Relaxed structures: amorphous SiO2/HfO2 with an oxide layer of 75% Pa and 25% Ta

Each slab has the added oxide between SiO2 below and HfO2 above. Learned potentials melted, quenched and relaxed it. DFT then relaxed only its middle, for up to 12 steps.

A slab (Hf24O116Pa6Si24Ta2), relaxed in r2SCAN:
172
Lattice="10.5 0 0 0 10.5 0 0 0 30" pbc="T T F"
O 9.739 0.756 5.281
O 1.187 9.284 5.411
O 9.006 8.667 5.609
O 8.738 3.546 5.708
O 8.251 6.157 5.692
Si 10.173 9.781 5.867
O 3.973 8.956 6.01
O 6.047 0.08 6.126
O 2.245 6.961 6.068
Si 9.345 2.083 6.192
O 5.645 2.652 6.217
O 3.972 4.904 6.217
O 6.487 8.022 6.279
Si 2.411 8.58 6.282
Si 8.047 7.609 6.406
Si 8.325 4.835 6.629
O 3.032 2.526 6.735
Si 5.438 9.182 6.685
Si 4.377 3.445 6.849
Si 6.451 1.424 6.93
O 0.265 2.458 6.858
Si 2.793 5.747 6.996
O 8.058 1.578 7.052
Si 1.647 2.975 7.49
O 1.712 4.614 7.468
O 6.914 4.845 7.476
O 10.213 9.863 7.488
O 9.506 5.06 7.742
O 2.159 9.079 7.818
O 8.411 7.379 8.015
O 3.34 6.514 8.309
O 5.422 9.258 8.328
O 4.755 3.789 8.409
O 0.404 7.352 8.412
Si 0.667 8.96 8.432
O 5.941 1.275 8.462
Si 9.608 6.411 8.64
O 1.731 2.239 8.919
Si 6.05 4.673 8.857
Si 5.24 0.072 9.263
O 5.482 5.986 9.604
O 3.758 0.627 9.652
Si 3.951 6.515 9.804
O 7.088 3.947 9.873
O 0.586 9.415 9.982
Si 2.643 1.697 10.117
O 9.566 6.069 10.205
O 6.11 10.206 10.524
O 3.831 7.921 10.562
O 3.207 2.998 10.916
O 3.178 5.592 10.974
O 1.587 1.06 11.13
O 8.345 2.015 11.252
Si 7.579 3.456 11.335
O 0.845 4.483 11.44
Si 0.79 10.199 11.373
Si 2.447 4.277 11.642
Si 9.978 5.421 11.657
O 8.684 4.468 12.014
O 9.916 0.062 12.11
Si 5.994 10.102 12.108
O 6.274 3.264 12.273
O 4.811 0.624 12.548
Si 8.628 0.976 12.468
O 1.743 9.409 12.46
O 5.643 8.611 12.568
Pa 3.805 7.704 12.746
O 7.411 10.476 12.685
O 10.254 6.522 12.8
O 2.837 3.958 13.193
O 5.059 6.008 13.241
Pa 4.749 2.474 13.536
O 8.751 1.727 13.892
O 2.466 1.178 13.989
Si 2.13 10.095 13.983
O 2.294 6.659 14.06
O 3.44 9.178 14.257
O 10.444 4.43 14.488
O 7.001 4.813 14.602
Si 5.807 5.93 14.726
O 6.033 1.899 14.937
Pa 0.467 6.764 14.928
O 0.868 9.707 14.91
O 8.384 9.416 15.005
Pa 8.59 3.544 15.156
O 6.389 7.35 15.173
Pa 1.677 3.21 15.254
O 0.066 1.996 15.457
O 3.836 2.837 15.566
Hf 9.69 0.093 15.751
O 4.684 5.49 15.817
O 9.209 6.598 15.791
Hf 7.818 8.036 16.316
O 1.687 5.139 16.358
O 1.692 7.753 16.793
Hf 5.235 2.212 16.91
O 7.046 3.216 16.909
Hf 3.323 6.495 16.945
O 9.539 3.806 17.011
O 9.832 9.149 17.156
O 5.174 0.403 17.332
O 8.755 1.149 17.337
O 1.908 2.689 17.33
O 4.435 7.952 17.561
O 7.142 9.371 17.689
O 7.411 6.672 18.026
Ta 8.383 2.824 18.328
Hf 1.323 9.012 18.401
O 3.289 5.452 18.613
Hf 5.286 9.364 18.616
O 3.091 10.116 18.619
Pa 1.323 4.112 18.703
O 0.309 0.338 18.759
O 0.164 5.764 18.815
Hf 8.793 9.92 18.878
O 4.675 2.517 19.056
O 7.363 4.231 19.349
O 7.302 1.68 19.433
O 9.939 2.957 19.494
O 10.174 8.443 19.513
Ta 7.175 6.774 19.813
O 2.114 7.704 19.819
O 7.616 8.527 19.923
Hf 3.386 0.946 20.02
O 5.278 7.456 19.98
O 1.961 2.505 20.08
Hf 6.13 3.123 20.318
Hf 3.601 6.421 20.388
Hf 0.227 1.313 20.494
Hf 0.168 6.819 20.495
O 5.046 10.434 20.497
O 9.035 0.202 20.738
O 5.186 4.926 20.785
O 1.756 5.316 20.805
O 8.761 6.09 20.768
O 1.774 0.005 20.851
O 0.01 3.469 22.387
O 3.535 3.47 22.389
O 7.023 3.467 22.392
O 0.025 8.72 22.385
O 3.545 8.721 22.382
O 7.035 8.719 22.387
O 0.025 0.748 22.578
O 3.53 0.749 22.576
O 7.029 0.749 22.585
O 0.027 5.995 22.585
O 3.532 5.996 22.586
O 7.029 5.998 22.591
Hf 1.777 4.889 22.869
Hf 5.28 4.883 22.878
Hf 8.774 4.883 22.875
Hf 1.779 10.138 22.862
Hf 5.281 10.134 22.866
Hf 8.776 10.133 22.868
Hf 0.022 2.221 23.97
Hf 3.527 2.22 23.971
Hf 7.025 2.22 23.977
Hf 0.031 7.472 23.971
Hf 3.535 7.474 23.97
Hf 7.033 7.474 23.977
O 1.769 3.519 24.337
O 1.786 8.772 24.334
O 5.285 8.771 24.345
O 8.781 8.77 24.348
O 1.776 1.079 24.388
O 5.272 1.074 24.393
O 8.777 1.074 24.395
O 5.274 3.517 24.355
O 8.768 3.517 24.353
O 1.781 6.333 24.394
O 5.28 6.329 24.402
O 8.784 6.327 24.399

A slab (Hf24O116Pa6Si24Ta2), relaxed in r2SCAN:
172
Lattice="10.5 0 0 0 10.5 0 0 0 30" pbc="T T F"
O 8.508 2.124 5.488
O 2.84 7.321 5.538
O 8 7.351 5.499
O 0.157 7.94 5.456
O 0.565 1.267 5.643
O 5.884 2.443 5.728
O 5.411 6.386 5.703
O 2.162 9.77 5.652
O 3.276 1.653 5.859
O 7.429 4.682 5.856
O 9.048 9.944 5.854
Si 1.643 8.293 6.035
Si 9.534 1 6.121
Si 9.2 8.319 6.105
Si 7.337 3.072 6.162
Si 6.974 6.236 6.175
Si 1.981 0.748 6.268
Si 3.934 6.487 6.398
O 3.195 5.057 6.623
Si 4.66 1.943 6.678
O 4.979 0.571 7.493
O 1.437 8.235 7.632
O 9.583 1.3 7.725
O 9.196 7.953 7.708
O 7.467 2.858 7.77
O 4.41 3.12 7.767
O 7.012 6.582 7.776
O 4.149 7.168 7.839
O 1.915 0.639 7.913
Si 3.121 4.091 7.911
O 1.792 3.168 8.043
O 7.395 0.229 8.34
Si 8.22 1.629 8.528
Si 5.835 0.018 8.746
Si 8.152 7.243 8.736
Si 1.863 1.843 9.005
O 5.408 9.026 9.017
Si 4.478 7.771 9.247
Si 1.525 8.201 9.246
O 3.417 4.814 9.323
O 8.898 6.042 9.572
O 0.764 6.904 9.825
O 3.027 8.125 9.806
O 7.618 8.236 9.9
O 0.616 1.774 10.038
O 3.159 1.876 9.991
O 8.312 2.038 10.048
O 5.556 0.881 10.095
O 5.06 6.644 10.2
O 1.082 9.458 10.192
Si 4.134 5.386 10.665
Si 9.983 6.507 10.695
Si 4.205 1.091 10.959
O 3.547 10.157 11.291
Si 2.023 9.644 11.547
Si 8.32 2.361 11.588
O 2.851 5.78 11.595
O 9.312 7.623 11.644
Si 7.765 8.179 11.552
Si 0.694 1.729 11.665
O 5.118 4.592 11.658
O 10.371 5.393 11.839
O 8.313 3.929 11.864
O 9.658 1.698 12.233
O 1.576 2.969 12.157
O 1.298 0.391 12.294
O 6.617 7.296 12.263
O 7.801 9.614 12.29
O 4.558 1.828 12.363
O 7.166 1.696 12.476
O 2.003 8.466 12.636
Si 9.201 4.812 12.905
Pa 1.956 4.769 13.181
Si 5.819 2.047 13.37
Pa 5.962 5.597 13.504
O 8.155 5.71 13.656
O 10.191 4.074 13.931
O 5.972 3.506 13.987
Pa 8.38 0.048 14.127
O 9.934 9.168 14.206
O 3.774 5.38 14.275
O 6.016 0.925 14.517
O 1.398 6.388 14.472
Pa 1.337 8.502 14.696
O 9.45 1.574 15.197
O 1.927 3.72 15.187
O 6.142 6.141 15.489
O 1.704 10.435 15.461
O 7.446 9.64 15.679
Pa 10.228 3.313 16.078
O 4.125 9.755 16.101
O 8.318 4.053 16.406
Pa 2.896 5.243 16.4
Hf 5.953 0.188 16.504
O 8.711 6.986 16.519
O 0.974 7.818 16.659
O 0.554 5.135 16.929
Ta 2.811 0.33 16.952
O 4.459 4.158 17.023
Hf 7.262 5.659 17.062
O 3.649 7.065 17.065
O 4.297 1.512 17.235
O 7.125 1.589 17.221
O 1.445 1.863 17.265
Ta 10.119 6.951 17.723
O 2.763 9.57 18.404
O 5.87 9.59 18.356
O 8.802 5.622 18.536
O 9.778 3.057 18.581
O 6.44 4.107 18.603
O 6.095 6.673 18.648
Hf 4.525 7.979 18.575
O 2.577 4.114 18.694
O 9.73 8.51 18.698
Hf 7.78 2.482 18.809
Hf 4.51 3.014 18.751
Hf 1.159 2.503 19.166
O 0.699 6.169 19.565
O 8.269 0.737 19.699
O 3.035 1.639 19.652
O 5.889 1.754 19.691
O 0.624 0.764 19.936
O 3.687 6.83 19.947
Hf 9.643 9.789 20.203
Hf 6.344 10.356 20.194
Hf 9.551 5.097 20.297
Hf 6.422 5.349 20.288
Hf 2.486 5.35 20.298
Hf 2.5 10.273 20.31
O 4.436 4.167 20.58
O 4.434 9.377 20.598
O 7.921 3.732 20.672
O 0.878 3.84 20.774
O 8.015 6.279 20.846
O 0.995 8.982 20.823
O 7.821 9.067 20.814
O 2.658 5.026 22.402
O 6.155 5.032 22.399
O 9.656 5.027 22.397
O 2.659 10.274 22.401
O 6.156 10.281 22.397
O 9.653 10.277 22.398
O 2.656 2.497 22.593
O 6.155 2.505 22.592
O 9.657 2.5 22.593
O 2.656 7.747 22.595
O 9.656 7.75 22.588
O 6.156 7.754 22.598
Hf 0.907 3.614 22.883
Hf 4.405 3.617 22.883
Hf 7.906 3.618 22.88
Hf 0.906 8.863 22.88
Hf 4.404 8.866 22.885
Hf 7.907 8.868 22.881
Hf 2.655 1.028 23.985
Hf 6.155 1.031 23.982
Hf 9.654 1.029 23.983
Hf 2.655 6.277 23.986
Hf 6.155 6.281 23.986
Hf 9.655 6.28 23.98
O 0.905 2.175 24.412
O 4.405 2.177 24.409
O 7.904 2.178 24.407
O 0.906 4.984 24.354
O 4.407 4.985 24.358
O 7.906 4.986 24.354
O 0.903 7.426 24.409
O 4.403 7.427 24.413
O 7.909 7.428 24.408
O 0.904 10.233 24.352
O 4.407 10.235 24.358
O 7.906 10.236 24.356

A slab (Hf24O116Pa6Si24Ta2), relaxed in r2SCAN:
172
Lattice="10.5 0 0 0 10.5 0 0 0 30" pbc="T T F"
O 2.934 7.616 5.168
O 2.021 5.082 5.321
O 2.283 10.496 5.536
O 10.009 3.853 5.687
O 4.697 5.555 5.726
O 1.854 2.555 5.941
O 7.084 4.106 5.942
Si 3.159 6.142 5.852
Si 2.674 8.983 6.05
Si 1.091 3.98 6.12
O 6.705 0.15 6.3
Si 2.622 1.268 6.52
O 4.266 1.364 6.507
Si 8.585 3.684 6.533
O 9.384 10.019 6.496
Si 6.032 5.204 6.616
O 4.204 9.258 6.627
Si 5.177 0.056 6.907
O 8.49 2.088 6.877
O 6.965 6.523 6.869
O 1.292 8.655 6.881
Si 8.154 0.487 7.028
O 9.471 7.399 7.1
Si 10.236 8.835 7.292
O 2.877 6.383 7.439
O 1.141 4.42 7.686
O 8.774 4.814 7.713
Si 8.352 6.4 7.732
O 2.164 1.002 8.079
O 5.543 4.683 8.089
Si 2.068 5.465 8.502
O 5.476 10.496 8.469
O 8.065 0.122 8.606
O 10.206 9.215 8.873
O 3.207 4.529 9.269
O 8.112 6.759 9.257
Si 4.809 4.209 9.419
O 5.394 2.679 9.478
O 1.068 6.205 9.496
Si 2.252 0.789 9.709
Si 5.273 1.075 9.731
Si 9.029 9.998 9.706
O 3.74 1.032 10.198
O 1.26 1.889 10.336
O 1.914 9.884 10.517
O 9.451 0.741 10.606
O 8.221 8.959 10.628
O 5.293 5.069 10.694
Si 8.331 7.349 10.725
O 6.167 0.648 11.024
Si 0.851 6.512 11.069
O 9.832 7.046 11.265
Si 0.026 1.653 11.352
O 2.087 7.489 11.398
O 7.112 6.773 11.587
Si 2.611 8.984 11.704
O 9.994 3.098 11.785
O 4.2 9.3 11.828
O 1.011 5.23 12.033
Si 5.782 5.932 11.968
O 0.41 0.864 12.698
O 4.625 6.787 12.707
Si 0.066 4.19 12.837
Pa 5.888 10.143 12.885
O 6.327 4.868 13.087
O 7.404 8.83 13.175
O 2.133 9.071 13.299
O 9.251 4.871 13.472
O 3.133 1.07 13.834
O 0.957 3.516 14.034
O 8.033 0.641 14.063
O 4.246 3.493 14.076
Hf 1.346 0.2 14.192
Si 5.472 4.487 14.411
O 5.58 1.302 14.506
O 5.043 9.029 14.634
Si 4.111 1.995 14.677
Pa 3.697 7.439 14.658
O 9.547 7.162 14.76
Hf 8.551 8.914 14.781
O 4.968 5.815 15.134
O 10.347 9.745 15.191
O 6.646 3.812 15.315
Pa 8.456 5.484 15.306
O 2.159 6.328 15.293
O 9.123 3.152 15.63
Pa 7.534 1.682 15.733
O 7.23 7.465 15.67
Hf 0.583 3.209 15.917
O 1.131 1.243 16.032
O 7.341 9.966 16.148
O 3.631 2.104 16.214
O 10.298 5.183 16.514
O 2.048 8.688 16.585
Ta 6.318 8.579 16.942
Hf 1.08 6.819 16.961
O 4.641 7.63 17.026
O 9.224 0.905 17.247
O 1.962 3.961 17.201
Hf 0.47 10.064 17.227
O 4.548 4.252 17.345
O 6.15 2.123 17.378
Si 3.343 3.175 17.404
O 7.705 5.157 17.393
O 10.074 8.2 17.355
O 5.024 10.044 17.836
Ta 6.206 4.199 18.219
O 7.419 8.216 18.323
O 2.458 6.755 18.523
O 8.014 3.049 18.643
O 3.312 2.367 18.824
Pa 3.62 8.553 18.751
O 0.143 6.287 18.869
O 1.95 9.957 18.895
Hf 5.275 1.216 19.041
O 0.143 2.748 19.029
O 9.953 9.99 19.137
Hf 8.857 1.263 19.19
Pa 9.37 4.571 19.166
O 5.779 5.733 19.158
Hf 9.282 7.998 19.322
O 7.081 0.49 19.689
O 5.779 3.135 19.833
O 8.301 6.284 19.783
O 5.419 8.578 20.007
Hf 1.727 3.045 20.376
Hf 1.627 6.371 20.471
Hf 6.494 6.91 20.634
O 0.459 8.084 20.571
O 2.882 4.659 20.695
O 3.16 7.771 20.842
Hf 0.872 10.109 20.761
O 4.746 0.699 20.887
O 0.302 4.657 20.887
O 9.886 1.108 20.982
O 2.146 1.204 20.997
O 7.988 8.589 20.955
O 8.187 3.961 21.074
Hf 6.342 9.958 21.648
Hf 6.342 3.326 21.829
O 5.446 5.267 21.814
O 7.144 1.5 22.184
O 7.788 6.39 22.24
O 5.769 7.903 22.407
O 2.241 9.711 22.406
O 1.877 3.067 22.531
O 2.095 6.327 22.546
O 10.252 9.686 22.529
Hf 3.453 1.075 22.668
Hf 9.058 0.932 22.82
O 4.501 2.893 22.82
Hf 3.395 4.688 22.845
Hf 9.092 4.755 22.785
O 10.138 6.545 22.783
Hf 3.684 8.112 22.854
O 9.747 2.851 23.024
O 4.68 10.036 23.092
Hf 8.754 8.054 23.191
O 7.751 9.848 23.188
O 7.182 4.267 23.565
Hf 6.309 6.131 23.644
O 4.314 6.278 23.906
Hf 1.06 9.784 24.118
Hf 0.884 2.9 24.225
Hf 0.998 6.438 24.244
O 2.272 1.116 24.331
O 10.268 0.934 24.512
O 2.353 8.163 24.484
O 2.264 4.542 24.553
O 10.288 4.725 24.565
O 7.584 7.258 24.596
O 10.326 8.195 24.669

A slab (Hf24O116Pa6Si24Ta2), relaxed in r2SCAN:
172
Lattice="10.5 0 0 0 10.5 0 0 0 30" pbc="T T F"
O 0.076 7.246 5.247
O 2.615 6.814 5.423
O 3.907 4.44 5.827
O 7.717 6.801 5.776
O 5.443 2.107 5.913
O 1.752 9.341 5.889
O 6.523 4.466 5.964
Si 1.427 7.761 5.998
O 3.986 0.092 6.073
O 5.176 6.732 6.065
Si 9.23 7.217 6.176
Si 3.738 6.014 6.255
O 6.92 10.473 6.259
Si 5.208 3.607 6.39
O 9.103 8.836 6.362
Si 6.545 5.991 6.532
Si 5.449 0.635 6.593
Si 2.524 10.424 6.82
O 1.488 1.186 7.046
Si 8.323 10.082 7.029
O 9.348 0.839 7.231
O 9.539 5.99 7.22
O 10.342 3.313 7.26
O 1.266 7.563 7.615
Si 0.108 1.765 7.741
O 3.376 6.123 7.84
O 5.057 3.62 8.007
Si 10.142 4.735 8.041
O 5.37 0.556 8.212
O 6.45 5.825 8.183
O 2.964 9.984 8.339
O 7.96 9.428 8.456
Si 2.001 6.512 8.611
O 1.083 5.178 8.651
Si 5.653 4.68 9.07
Si 4.172 0.146 9.218
O 10.31 1.089 9.257
O 9.162 4.494 9.283
Si 9.205 10.224 9.467
O 10.275 9.021 9.707
O 3.678 1.593 9.825
O 6.755 3.873 9.963
O 4.587 5.332 10.076
O 1.773 7.221 10.069
Si 8.265 4.059 10.538
O 4.471 9.756 10.569
O 8.302 0.22 10.719
Si 0.918 8.463 10.71
O 2.008 9.557 11.131
O 8.982 2.731 11.163
Si 3.938 1.994 11.369
O 3.426 3.511 11.615
Si 4.233 4.94 11.587
O 5.516 1.84 11.752
O 8.243 5.095 11.776
Si 8.799 1.286 11.853
Si 3.417 9.828 11.86
O 0.125 8.311 12.156
O 3.242 0.893 12.327
O 3.246 6.016 12.251
O 10.125 0.551 12.458
O 5.54 4.746 12.514
O 6.422 7.796 12.512
O 0.319 5.165 12.648
O 7.722 1.578 13.03
Si 6.121 1.483 13.22
O 3.755 8.975 13.208
Si 10.472 9.623 13.155
Pa 8.991 4.963 13.739
Pa 1.992 5.314 13.807
O 5.87 0.061 13.877
O 1.305 9.755 14.047
Si 5.608 4.265 14.056
O 5.412 2.626 14.211
Pa 5.968 8.433 14.157
O 9.269 9.328 14.193
O 2.27 3.302 14.294
O 9.678 2.915 14.445
O 8.42 6.943 14.505
O 7.103 4.498 14.561
O 4.215 4.862 14.725
O 0.232 5.483 15.164
Ta 2.811 9.559 15.207
Si 8.899 8.228 15.322
O 3.523 0.74 15.404
O 2.386 6.976 15.358
O 5.872 6.639 15.578
O 4.408 8.614 15.778
Pa 3.315 2.797 16.016
Ta 9.969 2.447 16.194
O 7.731 8.907 16.226
O 1.297 2.16 16.42
O 10.051 7.962 16.445
O 9.096 0.866 16.723
Pa 4.278 6.345 16.674
O 2.295 4.701 16.844
Hf 0.922 6.497 16.808
O 1.915 9.468 16.808
O 9.174 3.952 16.939
O 5.083 4.102 16.933
O 2.344 7.234 18.092
Pa 8.928 9.687 18.078
O 3.413 2.508 18.321
O 4.926 7.498 18.415
O 0.347 0.224 18.639
O 7.042 0.211 18.586
O 0.294 5.504 18.573
O 7.352 2.874 18.674
O 0.241 2.96 18.742
O 7.224 5.383 18.708
Hf 5.647 4.031 18.855
O 3.836 5.154 18.881
Hf 1.865 9.316 18.87
O 3.804 10.164 18.868
Hf 2.02 4.023 18.952
Hf 8.97 4.135 18.959
O 7.594 8.284 19.136
O 10.445 8.27 19.081
Hf 5.652 9.29 19.187
Hf 3.687 1.369 20.129
Hf 0.238 1.526 20.219
Hf 7.284 1.528 20.202
O 5.37 2.574 20.238
Hf 0.481 6.742 20.228
Hf 3.812 6.749 20.157
Hf 7.12 6.673 20.236
O 8.972 0.2 20.505
O 2.083 2.653 20.469
O 9.002 2.772 20.531
O 2.179 7.964 20.473
O 1.95 0.136 20.626
O 1.996 5.366 20.61
O 9.055 5.72 20.565
O 5.569 0.145 20.71
O 5.547 5.365 20.654
O 5.473 7.957 20.716
O 0.273 1.297 22.327
O 3.764 1.296 22.326
O 7.27 1.292 22.324
O 0.277 6.544 22.308
O 3.76 6.544 22.309
O 7.27 6.538 22.306
O 0.272 4.014 22.519
O 3.772 4.015 22.52
O 7.271 4.01 22.51
O 0.274 9.268 22.509
O 3.77 9.269 22.51
O 7.272 9.265 22.503
Hf 2.021 5.132 22.798
Hf 5.522 5.126 22.793
Hf 9.022 5.125 22.793
Hf 2.022 10.388 22.807
Hf 5.522 10.382 22.802
Hf 9.023 10.382 22.802
Hf 0.271 2.545 23.914
Hf 3.771 2.546 23.913
Hf 7.271 2.543 23.91
Hf 0.274 7.792 23.894
Hf 3.77 7.793 23.895
Hf 7.272 7.791 23.889
O 2.021 1.249 24.289
O 5.522 1.247 24.279
O 9.021 1.245 24.282
O 2.022 3.694 24.332
O 5.525 3.691 24.332
O 9.018 3.69 24.331
O 2.02 6.499 24.273
O 5.52 6.498 24.26
O 9.023 6.495 24.261
O 2.022 8.942 24.326
O 5.524 8.938 24.321
O 9.02 8.935 24.319

A slab (Hf24O116Pa6Si24Ta2), relaxed in r2SCAN:
172
Lattice="10.5 0 0 0 10.5 0 0 0 30" pbc="T T F"
O 3.287 2.171 5.331
O 3.533 9.895 5.275
O 1.272 0.677 5.364
O 3.229 7.18 5.624
O 9.991 2.781 5.718
O 2.45 4.68 5.841
Si 2.821 0.724 5.878
O 5.011 3.895 6.018
O 9.232 0.253 6.067
Si 0.002 1.269 6.125
O 7.404 2.807 6.174
Si 3.462 3.5 6.237
Si 3.416 8.642 6.305
Si 2.376 6.126 6.536
Si 8.826 3.444 6.646
O 8.62 5.064 6.744
O 0.836 6.633 6.698
Si 6.089 3.212 7.022
O 1.993 8.897 7.101
O 4.726 8.61 7.238
O 7.237 9.408 7.192
O 6.768 6.92 7.438
Si 8.752 9.887 7.366
O 3.221 0.674 7.484
O 9.786 8.64 7.539
Si 0.744 7.982 7.628
O 0.48 1.343 7.684
O 5.498 1.942 7.844
O 3.233 3.182 7.837
Si 7.53 5.58 7.86
Si 6.188 8.374 7.856
O 6.457 4.384 8.073
O 3.021 6.167 8.05
O 9.069 2.975 8.188
Si 3.953 1.817 8.386
O 8.807 0.345 8.686
Si 9.789 1.639 8.745
O 1.099 7.566 9.159
O 8.302 5.781 9.268
O 6.034 8.649 9.43
Si 2.452 6.713 9.476
O 3.687 1.649 9.937
O 3.582 7.701 10.098
O 10.347 1.717 10.275
O 2.126 5.54 10.523
Si 4.866 8.502 10.547
Si 8.552 5.236 10.768
O 10.108 4.939 11.042
O 7.777 3.86 11.103
O 4.563 10.015 11.088
O 1.992 0.017 11.212
Si 3.439 0.728 11.233
O 6.188 1.806 11.187
O 8.777 10.337 11.356
Si 0.975 5.531 11.685
O 7.955 6.384 11.734
O 5.707 7.893 11.755
Si 6.683 3.101 12.01
Pa 0.117 0.487 12.098
O 0.663 7.086 12.054
Pa 6.897 0.007 12.188
O 3.626 1.61 12.58
O 5.618 4.148 12.608
Si 6.949 7.262 12.604
O 1.454 4.762 13.01
O 7.701 8.59 13.113
O 7.412 2.233 13.234
O 0.231 9.19 13.511
O 1.292 1.319 13.562
Si 0.538 7.563 13.602
O 5.694 10.408 13.695
O 6.246 6.512 13.797
Si 2.822 1.743 14.019
Si 5.647 5.013 14.024
O 8.647 0.373 14.087
O 1.825 6.993 14.4
O 9.675 7.1 14.36
O 4.14 5.25 14.502
Si 7.973 1.752 14.737
O 2.603 3.148 14.782
Ta 2.188 5.102 14.848
O 6.847 4.368 14.874
Hf 8.909 8.912 14.894
O 3.6 0.834 15.121
O 9.05 2.766 15.328
Hf 5.339 10.084 15.697
O 6.831 1.371 15.831
O 4.179 8.547 15.809
O 0.553 4.941 15.908
O 7.122 9.023 15.916
Pa 8.591 4.713 16.184
O 8.146 6.705 16.576
O 9.742 9.235 16.604
O 2.846 5.691 16.728
O 1.651 0.076 17.012
O 4.513 2.902 17.086
Pa 2.983 1.575 17.309
O 1.276 2.828 17.315
Hf 3.797 7.352 17.275
O 7.133 3.943 17.38
O 4.922 0.368 17.517
Ta 7.793 8.231 17.747
Hf 6.267 2.181 17.753
O 5.849 7.807 18.019
Pa 1.257 4.619 18.229
Hf 0.576 9.388 18.223
O 9.558 4.476 18.302
O 2.181 8.083 18.252
O 7.739 10.025 18.332
O 9.657 7.873 18.546
O 3.007 3.871 19.069
O 7.776 2.2 19.196
O 4.003 6.827 19.244
O 10.093 0.286 19.4
O 2.35 0.501 19.608
O 5.19 2.095 19.609
O 7.638 7.317 19.605
O 0.842 6.062 19.886
O 0.465 2.98 20.016
Hf 9.043 3.604 20.108
Hf 7.98 0.257 20.155
O 5.877 5.233 20.361
Pa 5.71 7.287 20.36
Hf 2.34 7.366 20.359
O 0.797 8.638 20.437
O 6.082 9.927 20.389
Hf 4.308 0.408 20.531
Hf 4.329 3.868 20.538
Hf 9.619 7.314 20.497
Hf 0.723 1.13 20.721
O 3.645 8.916 21.037
O 8.86 5.434 21.054
O 8.695 9.086 21.149
O 9.01 1.83 21.21
O 3.362 2.114 21.236
O 3.322 5.6 21.191
O 4.837 0.303 22.738
O 4.838 3.801 22.739
O 4.839 7.302 22.735
O 10.089 0.294 22.752
O 10.091 3.795 22.755
O 10.09 7.298 22.755
O 2.31 0.298 22.933
O 7.563 0.307 22.945
O 2.313 3.801 22.937
O 7.564 3.804 22.943
O 2.31 7.3 22.932
O 7.566 7.305 22.944
Hf 3.43 2.05 23.22
Hf 8.681 2.054 23.239
Hf 3.429 5.553 23.219
Hf 8.681 5.553 23.239
Hf 3.429 9.05 23.217
Hf 8.681 9.056 23.238
Hf 0.848 0.296 24.332
Hf 6.089 0.306 24.327
Hf 0.85 3.797 24.334
Hf 6.091 3.804 24.326
Hf 0.849 7.298 24.334
Hf 6.091 7.305 24.324
O 10.058 2.047 24.708
O 4.799 2.057 24.695
O 10.053 5.546 24.712
O 4.798 5.558 24.693
O 4.798 9.055 24.691
O 10.054 9.054 24.711
O 2 2.047 24.751
O 7.241 2.057 24.761
O 1.996 5.552 24.751
O 7.238 5.555 24.756
O 1.998 9.045 24.752
O 7.238 9.057 24.757
